Relaxed structures: amorphous SiO2/HfO2 with an oxide layer of 75% Mo and 25% Al

Each slab has the added oxide between SiO2 below and HfO2 above. Learned potentials melted, quenched and relaxed it. DFT then relaxed only its middle, for up to 12 steps.

A slab (Al2Hf24Mo6O117Si24), relaxed in r2SCAN:
173
Lattice="10.5 0 0 0 10.5 0 0 0 30" pbc="T T F"
O 9.397 2.346 5.038
O 8.346 4.826 5.045
O 0.727 4.237 5.072
Si 9.644 3.925 5.44
O 1.41 1.772 5.508
O 10.32 10.194 5.529
O 3.377 3.662 5.716
O 6.551 6.678 5.652
Si 10.37 1.303 5.824
Si 1.814 3.294 5.918
O 2.364 9.515 6.033
Si 7.235 5.285 6.162
O 6.019 4.172 6.307
O 4.699 8.564 6.257
Si 0.819 9.331 6.484
O 4.219 6.012 6.577
Si 5.361 7.169 6.644
Si 4.443 4.417 6.7
O 0.429 7.787 6.812
O 9.6 4.135 7.027
Si 3.451 9.07 7.162
O 9.992 1.498 7.406
O 1.483 3.366 7.516
O 7.773 5.666 7.671
O 2.749 7.837 7.999
O 0.869 9.965 7.984
Si 0.24 4.218 8.146
O 4.112 3.984 8.224
Si 1.226 7.245 8.161
O 5.928 7.349 8.172
O 4.053 10.207 8.164
O 0.948 5.666 8.257
Si 10.428 0.563 8.659
Si 7.21 6.645 8.854
O 9.225 10.186 9.264
O 3.721 1.819 9.442
O 8.241 7.758 9.439
Si 4.532 0.455 9.471
O 6.119 0.764 9.528
O 9.887 3.823 9.471
Si 3.615 3.391 9.64
O 0.856 7.852 9.617
O 0.735 1.333 9.771
O 6.724 5.754 10.118
O 2.079 3.562 10.204
Si 8.755 9.04 10.309
O 8.222 1.987 10.604
Si 9.21 3.259 10.845
O 4.041 10.13 10.76
Si 7.063 0.86 10.851
Si 1.298 2.31 10.919
O 4.523 3.886 10.873
O 7.601 9.844 11.12
Si 0.922 8.124 11.211
O 9.865 8.609 11.432
O 8.392 4.409 11.623
Si 7.152 5.437 11.637
O 10.499 2.828 11.739
O 2.256 1.423 11.846
O 1.872 9.307 11.83
O 1.363 6.742 11.898
Si 2.996 10.474 11.951
O 6.176 1.28 12.12
O 7.675 6.855 12.3
Si 4.532 4.195 12.475
O 5.976 4.948 12.615
O 3.329 5.188 12.879
O 3.958 0.202 13.251
Si 2.012 6.093 13.26
Si 5.174 1.307 13.412
O 4.56 2.833 13.371
O 0.898 5.164 13.947
O 7.962 9.42 13.917
Mo 7.854 7.633 13.962
O 2.352 7.356 14.229
O 6.048 0.926 14.707
O 9.263 6.901 14.759
O 6.512 7.234 14.875
Al 7.599 0.261 15.037
O 8.828 1.519 15.029
Al 10.439 5.626 15.298
O 9.444 4.294 15.88
O 3.747 6.253 16.25
Hf 2.199 7.7 16.174
O 0.791 2.172 16.331
Mo 9.65 2.551 16.276
O 0.87 6.381 16.528
O 0.496 9.09 16.453
O 3.848 9.232 16.494
O 8.139 9.859 16.518
O 4.894 3.998 17.377
Mo 9.538 9.197 17.441
Mo 4.107 5.429 17.764
O 8.953 2.169 17.861
O 9.091 7.611 18.05
O 5.16 0.462 18.212
Mo 3.874 9.756 18.152
O 2.414 0.29 18.294
O 5.666 6.577 18.273
O 2.634 7.843 18.288
O 2.465 5.001 18.376
O 9.881 10.306 18.78
O 4.694 8.622 19.582
O 0.191 5.401 19.667
Hf 1.917 6.558 19.72
O 7.335 0.275 19.798
O 0.398 2.55 19.826
O 3.97 2.897 19.827
O 7.424 5.544 19.782
Hf 8.999 1.521 19.896
Hf 2.246 1.655 19.942
O 7.33 2.768 19.869
O 4.06 5.951 19.941
O 0.364 7.911 19.918
O 7.333 7.969 19.958
Mo 5.928 6.691 20.051
Hf 9.182 6.702 20.112
Hf 5.669 1.415 20.201
O 3.851 0.435 20.395
O 1.514 0.223 21.068
Hf 0.373 4.041 21.269
Hf 3.879 4.192 21.348
Hf 7.447 4.075 21.365
O 2.092 5.236 21.375
Hf 0.39 9.237 21.409
Hf 4.053 9.254 21.412
Hf 7.481 9.449 21.359
O 9.249 10.489 21.377
O 5.733 5.318 21.465
O 9.158 5.229 21.6
O 9.131 2.69 21.733
O 2.307 8.079 21.677
O 5.787 10.493 21.749
O 2.221 2.763 21.774
O 5.657 2.767 21.829
O 5.606 7.86 21.773
O 9.114 7.932 21.815
O 0.426 3.845 23.461
O 3.932 3.841 23.458
O 7.432 3.843 23.459
O 0.424 9.097 23.473
O 3.931 9.093 23.47
O 7.433 9.095 23.472
O 0.433 1.317 23.659
O 3.933 1.315 23.656
O 7.434 1.315 23.659
O 0.434 6.57 23.666
O 3.934 6.568 23.662
O 7.435 6.568 23.664
Hf 2.183 2.431 23.942
Hf 5.685 2.43 23.942
Hf 9.183 2.433 23.944
Hf 2.184 7.683 23.956
Hf 5.686 7.682 23.955
Hf 9.183 7.686 23.959
Hf 0.434 5.094 25.048
Hf 3.934 5.093 25.044
Hf 7.435 5.092 25.047
Hf 0.432 10.35 25.054
Hf 3.933 10.348 25.051
Hf 7.434 10.348 25.053
O 2.183 3.8 25.412
O 5.683 3.799 25.414
O 9.182 3.8 25.419
O 2.181 9.054 25.426
O 5.683 9.053 25.427
O 9.181 9.054 25.434
O 2.185 0.995 25.473
O 5.682 0.995 25.474
O 9.184 0.997 25.476
O 2.187 6.24 25.478
O 5.684 6.239 25.477
O 9.185 6.241 25.48

A slab (Al2Hf24Mo6O117Si24), relaxed in r2SCAN:
173
Lattice="10.5 0 0 0 10.5 0 0 0 31" pbc="T T F"
O 9.19 0.723 5.487
O 6.332 1.3 5.466
O 3.861 0.31 5.63
O 1.359 10.039 5.713
O 3.289 8.157 5.893
O 3.444 5.372 6.046
Si 7.74 1.018 6.241
Si 4.929 1.329 6.32
Si 2.856 9.693 6.276
Si 10.483 0.13 6.358
O 4.402 2.863 6.4
Si 3.821 6.833 6.672
O 5.456 6.79 6.69
O 1.947 3.514 7.045
Si 3.469 4.04 6.995
O 7.414 4.981 6.959
O 7.447 10.14 7.022
O 8.003 7.577 7.056
O 0.426 1.409 7.228
O 7.867 2.301 7.227
O 9.841 3.925 7.194
O 9.927 9.384 7.231
Si 6.879 6.454 7.384
Si 0.567 2.962 7.62
Si 8.284 3.799 7.655
Si 8.409 9.022 7.66
O 5.157 0.792 7.854
O 3.045 9.826 7.906
O 3.082 6.84 8.151
O 3.98 4.497 8.501
O 5.314 8.679 8.674
Si 4.472 10.071 8.679
O 6.716 6.516 9.003
O 0.556 2.949 9.238
O 8.104 3.951 9.247
Si 3.469 5.816 9.342
O 8.279 9.181 9.252
Si 5.751 7.562 9.788
O 2.6 1.542 10.149
O 2.253 5.349 10.3
O 4.522 6.627 10.283
O 4.221 10.196 10.29
Si 1.128 2.108 10.432
O 0.054 0.908 10.605
Si 7.896 3.739 10.835
Si 7.991 9.043 10.832
O 6.547 8.309 10.987
O 6.317 3.498 11.119
Si 3.429 0.71 11.278
O 8.097 0.034 11.458
O 8.713 2.51 11.515
O 1.353 3.181 11.639
O 8.502 5.03 11.637
Si 9.348 1.041 11.689
Si 2.341 4.477 11.662
O 9.078 8.188 11.661
O 3.884 4.092 11.908
O 4.58 1.596 11.978
Si 5.135 3.099 12.158
O 2.361 0.192 12.405
O 1.794 5.358 12.911
O 10.191 0.744 13.043
Si 9.723 8.138 13.143
O 0.698 8.794 13.107
Si 8.904 5.186 13.198
Si 1.065 10.378 13.397
O 9.697 6.564 13.535
O 5.702 3.199 13.658
O 10.025 4.08 13.69
O 4.577 7.034 13.7
O 7.576 5.019 14.075
O 8.88 8.934 14.29
Mo 1.153 4.525 14.484
O 1.973 3.085 14.6
Si 6.566 3.957 14.782
O 1.278 0.134 14.959
Mo 3.723 7.141 15.143
O 3.004 8.724 15.227
O 2.477 5.809 15.286
O 5.5 4.868 15.669
O 7.332 3.011 15.796
Mo 8.48 9.697 15.963
O 0.319 4.809 16.142
O 6.805 9.538 16.099
O 8.857 0.914 16.188
O 4.819 7.133 16.641
Hf 2.148 10.204 16.732
O 7.615 6.316 17.021
O 3.14 1.292 17.174
Mo 6.166 5.522 17.315
O 1.195 7.331 17.265
O 9.292 8.881 17.304
Hf 7.913 2.282 17.589
Mo 0.842 5.723 17.7
O 3.289 9.007 17.894
O 5.971 1.411 18.065
O 9.344 3.388 18.213
O 6.555 3.969 18.162
Al 4.541 7.822 18.346
Al 4.245 1.669 18.424
O 0.989 10.194 18.375
O 2.258 5.019 18.506
O 8.017 0.311 18.632
O 6.043 8.778 18.603
O 5.308 6.188 18.756
O 10.063 5.781 18.887
Mo 6.285 10.37 19.271
Hf 9.657 9.541 19.385
O 4.458 0.254 19.529
O 4.2 3.075 19.465
Hf 2.423 9.392 19.839
O 7.739 2.628 19.993
O 3.87 7.916 19.988
O 8.335 8.224 19.968
Hf 9.346 4.114 20.139
O 0.716 8.342 20.101
O 0.775 3.259 20.205
Hf 6.001 3.886 20.363
Hf 2.683 4.086 20.491
O 7.481 5.239 20.529
O 2.026 0.455 20.914
O 9.621 0.512 20.889
O 6.727 10.48 20.997
O 4.563 5.011 21.182
O 2.213 5.834 21.259
O 9.762 5.722 21.429
Hf 7.96 7.033 21.503
Hf 0.806 1.763 21.633
Hf 7.897 1.548 21.708
Hf 4.141 6.917 21.698
Hf 0.7 7.099 21.729
O 6.274 2.843 22.042
O 6.039 7.64 21.992
O 9.445 2.888 22.06
O 2.416 2.983 22.123
O 2.527 8.22 22.144
O 9.52 8.175 22.249
O 0.784 1.683 23.787
O 4.28 1.684 23.789
O 7.782 1.684 23.788
O 0.784 6.934 23.791
O 4.281 6.933 23.792
O 7.779 6.935 23.792
O 0.781 4.205 23.98
O 4.282 4.206 23.985
O 7.782 4.206 23.983
O 0.781 9.455 23.982
O 4.284 9.458 23.981
O 7.78 9.455 23.985
Hf 2.531 3.088 24.273
Hf 6.031 3.089 24.273
Hf 9.531 3.088 24.272
Hf 2.532 8.338 24.275
Hf 6.03 8.337 24.278
Hf 9.531 8.338 24.277
Hf 0.782 0.422 25.369
Hf 4.283 0.422 25.37
Hf 7.782 0.421 25.371
Hf 0.782 5.671 25.37
Hf 4.281 5.672 25.373
Hf 7.782 5.672 25.371
O 2.53 1.712 25.745
O 6.032 1.706 25.74
O 9.531 1.708 25.741
O 2.531 6.962 25.748
O 6.029 6.957 25.748
O 9.532 6.959 25.745
O 2.529 4.52 25.799
O 6.032 4.516 25.802
O 9.532 4.518 25.8
O 2.533 9.772 25.798
O 6.031 9.766 25.807
O 9.532 9.768 25.803

A slab (Al2Hf24Mo6O117Si24), relaxed in r2SCAN:
173
Lattice="10.5 0 0 0 10.5 0 0 0 30" pbc="T T F"
O 3.067 4.83 5.092
O 5.625 4.54 5.212
O 4.667 7.1 5.16
O 2.52 8.545 5.287
O 5.421 1.825 5.472
O 1.335 2.779 5.501
O 0.708 10.421 5.544
Si 4.436 5.567 5.606
O 0.04 7.7 5.621
O 4.965 9.688 5.604
O 9.241 5.176 5.732
Si 4.02 8.399 5.896
O 3.071 0.876 5.993
O 7.597 3.036 5.971
Si 1.106 8.886 6.004
Si 1.522 1.25 6.107
Si 5.995 3.208 6.076
Si 2.011 4.146 6.134
Si 4.64 0.647 6.238
Si 10.241 6.297 6.399
O 1.077 5.396 6.588
Si 8.636 4.002 6.701
O 4.352 5.691 7.226
O 9.753 3.099 7.442
O 2.792 3.655 7.487
O 3.855 8.33 7.526
O 5.402 3.393 7.601
O 1.316 8.785 7.631
O 1.115 1.322 7.652
O 5.012 0.699 7.822
O 9.558 6.74 7.819
O 7.817 4.798 7.858
Si 4.153 4.334 8.085
Si 10.461 2.067 8.46
Si 2.661 8.774 8.548
Si 8.626 5.834 8.787
O 9.439 0.906 8.951
O 3.06 10.219 9.108
Si 4.446 0.503 9.345
O 3.959 4.704 9.624
O 7.459 6.628 9.594
O 0.564 2.786 9.752
O 9.587 5.185 9.925
O 2.335 7.956 9.899
O 3.958 1.832 10.149
O 0.094 9.266 10.198
Si 9.563 0.006 10.29
O 5.499 10.184 10.316
O 8.095 9.946 10.537
Si 1.432 8.806 10.978
Si 6.946 6.529 11.136
Si 4.134 5.036 11.201
Si 0.32 2.406 11.313
Si 6.71 9.619 11.25
O 5.549 5.771 11.354
O 10.15 0.941 11.478
Si 9.485 4.965 11.537
O 6.662 8.047 11.588
Si 3.437 2.241 11.656
O 2.19 10.053 11.679
O 9.626 3.378 11.849
O 2.878 5.859 11.812
O 1.828 2.485 11.905
O 4.177 3.637 12.001
O 8.11 5.729 11.977
O 1.094 7.826 12.189
O 0.277 5.474 12.338
Si 1.573 6.361 12.614
O 3.972 1.155 12.712
O 6.802 10.303 12.739
O 4.005 8.424 12.968
Mo 3.28 9.941 13.243
O 1.822 6.421 14.218
Si 6.479 10.035 14.273
O 2.219 9.888 14.56
O 4.912 10.216 14.591
O 8.939 3.611 15.048
O 7.104 8.706 14.982
O 6.661 5.852 15.218
O 6.926 0.839 15.277
O 1.175 2.823 15.276
O 4.127 2.149 15.477
O 3.07 4.854 15.898
Mo 2.176 6.428 16.044
Al 2.735 3.115 16.056
Mo 10.238 3.562 16.121
Mo 7.01 7.204 16.149
O 10.484 0.266 16.166
Mo 5.361 1.108 16.215
O 3.397 7.746 16.174
O 0.367 5.213 16.323
O 0.769 8.013 16.266
O 8.475 6.84 17.058
O 4.913 10.128 17.087
Mo 0.419 9.508 17.192
O 5.752 7.294 17.428
Al 3.615 8.983 17.489
O 2.476 2.531 17.647
O 5.785 2.072 17.654
O 9.636 2.735 17.702
O 2.216 10.028 17.685
O 2.068 6.307 17.816
O 9.269 9.144 17.887
Hf 9.133 7.476 19.076
O 3.821 8.282 19.118
O 0.372 0.373 19.189
Hf 2.228 1.499 19.229
O 0.675 8.303 19.224
O 7.269 8.534 19.29
O 4.03 0.394 19.423
O 7.473 6.025 19.428
O 7.48 0.916 19.542
Hf 9.399 1.778 19.479
O 4.031 5.814 19.532
O 0.198 5.882 19.549
Hf 5.71 7.178 19.578
Hf 5.543 1.718 19.742
Hf 2.106 6.855 19.733
O 0.787 2.745 20.094
O 3.64 2.755 20.151
O 8.9 3.408 20.529
O 5.983 3.454 20.598
Hf 0.22 4.484 20.927
Hf 4.122 4.478 20.95
O 9.193 8.521 20.881
Hf 0.474 9.595 20.895
Hf 7.472 9.765 20.86
Hf 7.495 4.78 20.966
Hf 3.855 9.563 20.957
O 5.604 8.533 21.098
O 2.219 8.321 21.226
O 2.155 0.415 21.314
O 2.163 5.386 21.303
O 9.3 0.523 21.352
O 5.684 0.554 21.417
O 5.721 5.853 21.432
O 9.18 5.741 21.55
O 0.445 4.565 23.07
O 3.942 4.563 23.071
O 7.441 4.564 23.069
O 0.443 9.815 23.068
O 3.942 9.813 23.069
O 7.443 9.814 23.066
O 0.445 1.842 23.262
O 3.944 1.841 23.263
O 7.443 1.84 23.262
O 0.444 7.091 23.263
O 3.943 7.089 23.266
O 7.444 7.09 23.262
Hf 2.193 0.728 23.553
Hf 5.693 0.728 23.552
Hf 9.194 0.728 23.551
Hf 2.193 5.977 23.555
Hf 5.693 5.977 23.554
Hf 9.194 5.977 23.553
Hf 7.444 8.563 24.65
Hf 0.444 3.313 24.652
Hf 3.944 3.312 24.654
Hf 7.444 3.312 24.653
Hf 0.444 8.564 24.653
Hf 3.945 8.563 24.653
O 2.191 4.608 25.029
O 5.693 4.609 25.028
O 9.193 4.606 25.026
O 2.191 9.858 25.026
O 5.694 9.858 25.026
O 9.192 9.857 25.023
O 2.195 2.166 25.077
O 5.694 2.167 25.077
O 9.193 2.166 25.076
O 2.193 7.416 25.078
O 5.695 7.418 25.076
O 9.194 7.416 25.078

A slab (Al2Hf24Mo6O117Si24), relaxed in r2SCAN:
173
Lattice="10.5 0 0 0 10.5 0 0 0 30" pbc="T T F"
O 4.816 9.271 5.117
O 5.303 1.534 5.244
O 2.946 6.941 5.341
O 7.318 10.379 5.329
O 1.127 8.597 5.431
O 5.71 4.229 5.545
Si 5.718 0.02 5.691
O 1.994 0.681 5.761
O 5.503 6.865 5.825
Si 4.252 7.87 5.833
O 0.053 6.23 5.908
O 7.854 5.862 6.043
Si 1.434 7.113 6.026
O 9.991 10.393 6.035
Si 5.011 2.874 6.126
O 3.381 3.003 6.092
O 0.699 2.908 6.201
Si 8.499 0.38 6.341
O 8.59 2.023 6.318
Si 6.28 5.552 6.332
Si 1.025 9.971 6.26
Si 2.096 2.129 6.517
Si 9.253 5.872 6.876
Si 9.8 2.844 7.048
O 5.594 0.103 7.314
O 3.852 8.416 7.3
O 9.397 4.352 7.414
O 1.685 7.072 7.646
O 5.571 2.79 7.67
O 1.512 9.627 7.79
O 8.112 10.235 7.784
O 6.005 5.307 7.933
O 2.183 1.842 8.121
O 9.069 6.907 8.139
Si 2.499 8.381 8.182
O 10.091 1.973 8.385
Si 6.66 10.375 8.496
Si 5.738 3.947 8.809
Si 0.985 1.918 9.191
O 6.108 9.04 9.207
O 4.335 3.967 9.65
O 6.916 0.954 9.652
O 2.965 8.291 9.688
Si 9.072 6.931 9.821
O 6.877 3.685 9.916
O 1.099 3.243 10.112
O 0.87 0.632 10.163
O 9.281 5.439 10.378
O 7.645 7.446 10.412
O 10.287 7.811 10.644
Si 6.431 8.493 10.686
O 3.509 5.96 11.003
Si 3.487 7.555 11.025
Si 7.391 0.719 11.191
Si 4.025 4.448 11.177
O 5.028 7.983 11.342
O 8.999 0.878 11.388
Si 6.74 3.434 11.538
Si 0.09 0.748 11.579
O 6.983 9.71 11.608
Si 1.261 3.392 11.727
O 6.572 1.874 11.949
O 2.84 3.663 11.961
O 5.424 4.283 12.005
Si 9.247 5.009 11.962
O 2.243 7.944 12.002
Si 0.653 8.233 11.964
O 8.175 3.816 12.154
O 0.286 4.55 12.286
O 0.471 9.846 12.326
O 0.754 1.983 12.377
O 8.743 6.197 12.883
O 0.201 7.811 13.504
Al 9.11 7.213 14.184
O 8.31 8.77 14.24
Mo 0.664 9.532 14.634
O 2.408 9.741 14.606
O 5.504 9.841 14.646
O 10.436 0.526 14.733
O 5.821 2.595 14.784
Mo 7.062 9.486 15.453
O 4.224 4.831 15.738
O 9.355 6.572 15.774
Mo 5.806 3.734 16.035
O 7.368 4.685 15.961
O 7.926 0.271 16.075
O 4.217 7.723 16.147
O 0.369 8.732 16.172
Hf 3.918 9.922 16.154
O 3.175 1.374 16.352
O 0.724 2.708 16.435
O 7.079 7.971 16.46
O 2.111 6.261 16.709
Mo 3.958 6.205 16.959
Hf 7.773 6.257 17.206
O 5.612 10.021 17.194
Hf 0.265 6.882 17.277
Mo 2.003 2.243 17.405
O 5.668 2.875 17.494
O 5.711 5.996 17.508
O 2.713 9.431 17.595
O 9.662 5.102 17.771
O 2.731 3.743 18.015
O 9.178 7.736 18.283
O 1.301 1.244 18.839
O 8.223 3.082 18.895
O 3.581 5.975 18.924
O 7.725 0.5 19.126
O 1.012 6.312 19.107
O 4.136 0.823 19.23
O 7.717 5.601 19.213
Hf 5.853 10.089 19.165
Mo 9.233 4.387 19.45
O 0.573 3.83 19.484
Al 2.177 4.805 19.538
O 0.627 9.126 19.461
Hf 2.581 9.83 19.544
Hf 9.121 9.502 19.559
O 7.158 8.578 19.736
O 4.457 8.699 19.665
Hf 7.665 1.897 20.637
O 6.012 3.039 20.634
O 2.638 3.227 20.604
Hf 4.044 7 20.646
Hf 0.783 2.107 20.722
Hf 7.701 6.95 20.715
Hf 0.7 7.402 20.742
Hf 4.309 2.092 20.761
O 9.55 0.544 21.009
O 9.375 3.093 21.016
O 9.44 5.682 21.031
O 2.455 8.332 20.997
O 5.959 0.509 21.132
O 9.328 8.244 21.098
O 2.327 0.659 21.175
O 2.368 5.775 21.151
O 5.863 6.201 21.154
O 0.675 1.705 22.796
O 4.175 1.709 22.79
O 7.671 1.706 22.791
O 0.672 6.955 22.8
O 4.177 6.959 22.797
O 7.673 6.956 22.8
O 0.676 4.428 22.991
O 4.17 4.433 22.992
O 7.671 4.431 22.991
O 0.672 9.68 22.987
O 4.171 9.684 22.995
O 7.674 9.678 22.99
Hf 2.421 0.296 23.276
Hf 5.924 0.293 23.278
Hf 9.422 0.294 23.277
Hf 2.423 5.544 23.284
Hf 5.921 5.546 23.285
Hf 9.425 5.545 23.282
Hf 0.673 2.959 24.378
Hf 4.172 2.956 24.377
Hf 7.671 2.958 24.375
Hf 0.673 8.211 24.379
Hf 4.172 8.209 24.381
Hf 7.674 8.207 24.382
O 2.43 1.663 24.75
O 5.924 1.663 24.749
O 9.416 1.666 24.747
O 2.421 4.103 24.81
O 5.918 4.103 24.805
O 9.424 4.105 24.802
O 2.429 6.916 24.754
O 5.923 6.913 24.759
O 9.425 6.915 24.755
O 2.418 9.356 24.804
O 5.924 9.353 24.803
O 9.424 9.357 24.803

A slab (Al2Hf24Mo6O117Si24), relaxed in r2SCAN:
173
Lattice="10.5 0 0 0 10.5 0 0 0 30" pbc="T T F"
O 3.835 1.949 5.153
O 5.42 7.312 5.152
O 4.566 9.791 5.235
O 7.179 9.641 5.313
O 4.214 4.76 5.4
O 2.009 0.063 5.586
O 0.617 8.298 5.643
O 9.753 10.49 5.645
O 2.869 7.014 5.691
Si 5.799 8.831 5.718
Si 3.579 0.453 5.796
O 0.619 5.64 5.779
Si 4.319 6.324 5.895
O 7.817 1.751 6.002
Si 3.627 3.347 5.999
Si 8.202 0.136 6.125
Si 0.658 9.84 6.141
O 2.006 3.444 6.176
Si 1.352 7.005 6.239
O 9.778 3.491 6.287
Si 0.667 4.243 6.609
Si 8.435 2.931 6.987
O 5.976 8.555 7.311
O 3.978 0.544 7.374
O 4.425 3.103 7.395
O 7.401 4.099 7.51
O 4.625 6.351 7.498
O 0.725 9.852 7.75
O 8.092 10.269 7.72
O 1.272 7.04 7.873
Si 4.677 1.736 8.233
O 0.771 4.534 8.208
Si 5.634 7.336 8.324
O 8.822 2.155 8.354
O 6.238 1.427 8.557
Si 7.788 0.97 8.768
O 6.863 6.361 8.774
Si 7.201 4.775 9.026
Si 1.216 5.886 9.004
Si 1.065 10.003 9.293
O 1.174 1.102 9.544
O 3.832 1.858 9.573
O 4.908 8.127 9.558
O 2.394 9.159 9.657
O 2.597 5.806 9.839
O 8.517 4.527 9.944
O 6.031 4.089 9.95
O 0.055 6.054 10.114
O 10.302 9.523 10.221
O 8.074 0.527 10.277
Si 3.756 8.822 10.493
O 0.44 3.439 10.595
Si 9.905 4.691 10.746
Si 0.941 1.946 10.916
Si 3.82 1.386 11.113
Si 9.35 10.493 11.121
O 4.16 10.279 11.154
Si 5.408 3.918 11.448
Si 3.041 6.061 11.393
O 3.41 7.641 11.566
O 10.23 1.208 11.715
O 2.359 1.813 11.706
O 4.276 5.048 11.661
O 4.931 2.388 11.766
O 7.726 6.867 12.205
O 9.825 4.907 12.348
O 1.884 5.68 12.449
O 8.72 9.662 12.352
O 6.507 4.183 12.659
O 10.405 7.346 12.967
Mo 8.688 7.958 13.046
O 5.882 8.918 13.111
Si 0.443 5.779 13.176
O 3.967 0.07 14.21
Mo 6.291 4.072 14.506
Mo 5.516 9.7 14.578
O 0.427 5.45 14.71
O 8.278 7.962 14.726
O 1.474 10.412 14.659
O 4.848 3.287 14.797
O 6.955 0.228 14.864
O 6.234 5.631 15.285
O 7.629 3.18 15.387
Mo 2.699 0.267 15.782
O 6.028 8.427 15.805
O 2.421 1.851 16.241
O 10.169 3.204 16.283
Hf 7.905 9.518 16.324
O 9.79 9.599 16.307
O 3.978 7.125 16.436
Si 8.659 3.51 16.644
O 4.608 10.476 16.634
Hf 0.426 5.09 16.693
O 2.32 4.548 16.974
O 1.07 7.059 17.009
O 8.702 5.114 17.057
O 2.054 9.464 17.113
Hf 5.869 6.718 17.155
Al 0.429 8.693 17.173
O 4.872 4.696 17.585
O 7.613 8.035 17.658
O 7.377 0.332 17.778
Hf 2.984 7.745 17.901
Al 5.579 0.563 17.965
O 8.098 2.906 18.047
Mo 3.348 4.443 18.457
O 5.369 2.104 18.688
O 0.123 4.707 18.838
O 4.816 7.303 18.778
O 6.913 5.968 18.875
O 10.465 8.488 18.86
O 2.628 2.925 19.058
O 2.513 6.083 19.087
O 10.483 1.045 19.15
Hf 8.48 4.652 19.303
O 5.462 9.841 19.322
Hf 8.464 1.258 19.401
Hf 8.372 8.063 19.518
O 2.799 9.559 19.642
O 4.417 4.573 20.2
O 9.276 6.381 20.159
Hf 0.773 2.7 20.275
O 9.271 2.999 20.301
O 8.934 9.867 20.257
Hf 0.785 6.163 20.381
Hf 0.563 9.842 20.39
Hf 5.434 2.695 20.543
Hf 5.59 6.307 20.482
Mo 4.292 9.72 20.647
O 7.057 1.399 20.82
O 6.92 4.42 20.856
O 7.024 7.784 20.923
O 1.555 1.005 21.041
O 1.544 4.459 21.035
O 1.362 7.985 20.995
O 4.29 0.99 21.104
O 4.37 8 21.196
O 0.427 2.727 22.609
O 5.673 2.743 22.607
O 0.431 6.23 22.61
O 5.676 6.233 22.608
O 0.424 9.736 22.603
O 5.674 9.731 22.6
O 2.951 2.737 22.807
O 8.201 2.737 22.802
O 2.954 6.234 22.803
O 8.206 6.231 22.797
O 2.951 9.736 22.795
O 8.198 9.732 22.807
Hf 1.836 0.985 23.089
Hf 7.089 0.985 23.089
Hf 1.838 4.485 23.095
Hf 7.085 4.485 23.092
Hf 1.838 7.985 23.087
Hf 7.087 7.98 23.089
Hf 4.422 2.736 24.193
Hf 9.672 2.732 24.191
Hf 4.423 6.235 24.193
Hf 9.671 6.231 24.19
Hf 4.422 9.734 24.183
Hf 9.674 9.732 24.188
O 0.465 0.98 24.563
O 3.275 0.983 24.614
O 5.714 0.986 24.556
O 8.525 0.986 24.616
O 0.465 4.48 24.565
O 3.274 4.488 24.624
O 5.716 4.488 24.567
O 8.524 4.485 24.619
O 0.466 7.987 24.557
O 3.275 7.989 24.614
O 5.716 7.985 24.56
O 8.525 7.978 24.616
